Relaxed point defects in K3GePo3 (C2/c)

Each is one defect in a periodic cell, named by the atoms that it adds and removes. Nearby atoms may have rearranged, and its site needn't be the most stable one. Unless it was free, the lattice is the bulk crystal's, which may come from another functional.

One interstitial H atom (Ge8HK24Po24, charge +1), loosely relaxed in r2SCAN+rVV10:
57
Lattice="0 -13.693 0 -7.1247 -6.8465 -9.7373 9.1077 -6.8465 -9.7943" pbc="T T T"
K 1.725 -21.994 -17.077
K 1.668 -12.357 -16.97
K 0.225 -17.808 -16.017
Po 2.879 -15.307 -15.389
Ge -1.384 -23.814 -15.066
Po 3.373 -19.579 -14.881
Po -0.355 -21.402 -14.398
Ge 4.384 -17.167 -14.187
Po 0.106 -11.993 -13.874
K 2.745 -9.478 -13.255
Po 6.231 -10.03 -12.951
Po -1.868 -16.893 -12.916
K -3.232 -20.226 -12.766
K 4.842 -13.34 -12.66
K 1.206 -14.967 -12.285
K 1.228 -19.009 -12.209
K 5.672 -20.179 -11.742
K -2.489 -13.34 -11.733
Po 4.223 -16.849 -11.502
Po -3.839 -9.966 -11.505
K 7.626 -16.109 -11.098
K -0.332 -9.512 -11.072
Po -5.875 -18.936 -10.426
Po 2.31 -12.08 -10.35
Ge -1.856 -17.176 -10.232
Ge 6.211 -10.295 -10.239
Po -5.371 -14.666 -10.066
Po 2.841 -7.731 -10.015
Po -0.892 -19.586 -9.525
Po 7.289 -12.683 -9.543
Ge -4.186 -16.958 -9.312
Ge 3.861 -10.142 -9.339
H -5.404 -20.147 -9.198
Po 7.765 -8.38 -9.183
Po -0.416 -15.204 -9.137
K 2.281 -17.796 -8.447
K -5.78 -10.907 -8.405
Po 5.8 -17.289 -8.022
Po -2.255 -10.489 -7.882
K 4.455 -13.921 -7.811
K -3.47 -7.143 -7.456
K 0.756 -8.307 -7.327
K 0.772 -12.315 -7.142
K 5.177 -7.079 -6.902
K -2.939 -13.956 -6.835
Po -4.343 -17.311 -6.643
Po 3.852 -10.417 -6.636
K -0.804 -17.767 -6.269
Po 1.878 -15.31 -5.678
Ge -2.348 -10.084 -5.197
Po 2.335 -5.849 -5.142
Po -1.348 -7.634 -4.597
Ge 3.395 -3.454 -4.462
Po -0.736 -11.831 -3.923
K 1.858 -9.216 -3.708
K 0.18 -15.052 -2.622
K 0.243 -5.204 -2.448

One interstitial H atom (Ge8HK24Po24, charge -1), loosely relaxed in r2SCAN+rVV10:
57
Lattice="0 -13.693 0 -7.1247 -6.8465 -9.7373 9.1077 -6.8465 -9.7943" pbc="T T T"
K 1.717 -22.018 -17.035
K 1.702 -12.377 -16.931
K 0.218 -17.817 -16
Po 2.798 -15.342 -15.308
Ge -1.459 -23.862 -15.058
Po 3.322 -19.593 -14.84
Po -0.45 -21.426 -14.409
Ge 4.382 -17.163 -14.067
Po 0.048 -12.034 -13.866
K 2.723 -9.511 -13.269
Po -1.913 -16.942 -12.883
Po 6.214 -10.059 -12.925
K -3.293 -20.264 -12.636
K 4.873 -13.425 -12.635
K 1.179 -19.011 -12.198
K 1.153 -14.986 -12.218
K 5.591 -20.198 -11.76
K -2.529 -13.382 -11.671
Po -3.966 -10.034 -11.619
Po 4.116 -16.864 -11.358
K -0.387 -9.51 -11.187
K 7.694 -16.439 -11.146
Po 2.36 -12.092 -10.396
Po -5.85 -19.072 -10.292
Ge -1.979 -17.245 -10.18
Ge 6.235 -10.301 -10.212
Po -5.379 -14.698 -9.993
Po 2.777 -7.778 -9.993
H -1.44 -11.593 -9.903
Po -0.932 -19.671 -9.529
Po 7.297 -12.704 -9.522
Ge -4.33 -17.105 -9.298
Ge 3.879 -10.167 -9.326
Po 7.796 -8.361 -9.22
Po -0.463 -15.334 -9.099
K 2.224 -17.904 -8.437
K -5.709 -10.996 -8.373
Po -2.074 -10.887 -8.339
Po 5.785 -17.324 -8.006
K 4.442 -13.985 -7.85
K -3.662 -7.275 -7.669
K 0.651 -8.435 -7.309
K 0.838 -12.418 -7.188
K 5.187 -7.121 -6.924
K -2.897 -14.031 -6.674
Po -4.341 -17.35 -6.586
Po 3.843 -10.446 -6.619
K -0.859 -17.971 -6.239
Po 1.802 -15.4 -5.785
Ge -2.504 -10.123 -5.42
Po 2.331 -5.976 -5.179
Po -1.405 -7.725 -4.558
Ge 3.299 -3.529 -4.536
Po -0.96 -11.968 -4.112
K 1.701 -9.541 -3.516
K 0.167 -14.988 -2.669
K 0.218 -5.336 -2.482

One interstitial H atom (Ge8HK24Po24, atomic moments summing to 0.6 μB), loosely relaxed in r2SCAN+rVV10:
57
Lattice="0 -13.693 0 -7.1247 -6.8465 -9.7373 9.1077 -6.8465 -9.7943" pbc="T T T"
K 1.77 -21.982 -17.09
K 1.72 -12.327 -16.973
K 0.199 -17.786 -16.015
Po 2.882 -15.302 -15.406
Ge -1.385 -23.812 -15.06
Po 3.379 -19.572 -14.877
Po -0.359 -21.396 -14.407
Ge 4.391 -17.156 -14.203
Po 0.106 -11.992 -13.88
K 2.753 -9.494 -13.262
Po -1.793 -16.896 -12.929
Po 6.216 -10.058 -12.94
K -3.226 -20.193 -12.696
K 4.845 -13.338 -12.677
K 1.221 -14.985 -12.299
K 1.213 -19.007 -12.198
K 5.697 -20.19 -11.751
K -2.445 -13.373 -11.715
Po 4.258 -16.851 -11.516
Po -3.814 -9.986 -11.488
K 7.678 -16.119 -11.086
K -0.308 -9.495 -11.084
Po -6.044 -19.066 -10.538
Po 2.307 -12.092 -10.353
Ge -1.886 -17.112 -10.194
Ge 6.215 -10.303 -10.218
Po -5.312 -14.608 -10.056
Po 2.858 -7.727 -10.039
Po -0.898 -19.572 -9.516
Po 7.262 -12.702 -9.505
Ge 3.862 -10.15 -9.351
Ge -4.277 -17.028 -9.295
H -5.429 -20.101 -9.23
Po 7.749 -8.368 -9.164
Po -0.308 -15.168 -9.118
K 2.273 -17.793 -8.448
K -5.809 -10.922 -8.399
Po 5.796 -17.281 -8.015
Po -2.282 -10.461 -7.91
K 4.431 -13.915 -7.799
K -3.496 -7.081 -7.482
K 0.76 -8.274 -7.358
K 0.762 -12.303 -7.152
K -2.954 -13.971 -6.912
K 5.174 -7.069 -6.896
Po 3.836 -10.389 -6.641
Po -4.365 -17.277 -6.525
K -0.824 -17.75 -6.289
Po 1.886 -15.306 -5.663
Ge -2.34 -10.084 -5.22
Po 2.329 -5.842 -5.13
Po -1.337 -7.64 -4.612
Ge 3.395 -3.45 -4.447
Po -0.767 -11.878 -3.967
K 1.901 -9.265 -3.655
K 0.159 -15.119 -2.618
K 0.239 -5.261 -2.404
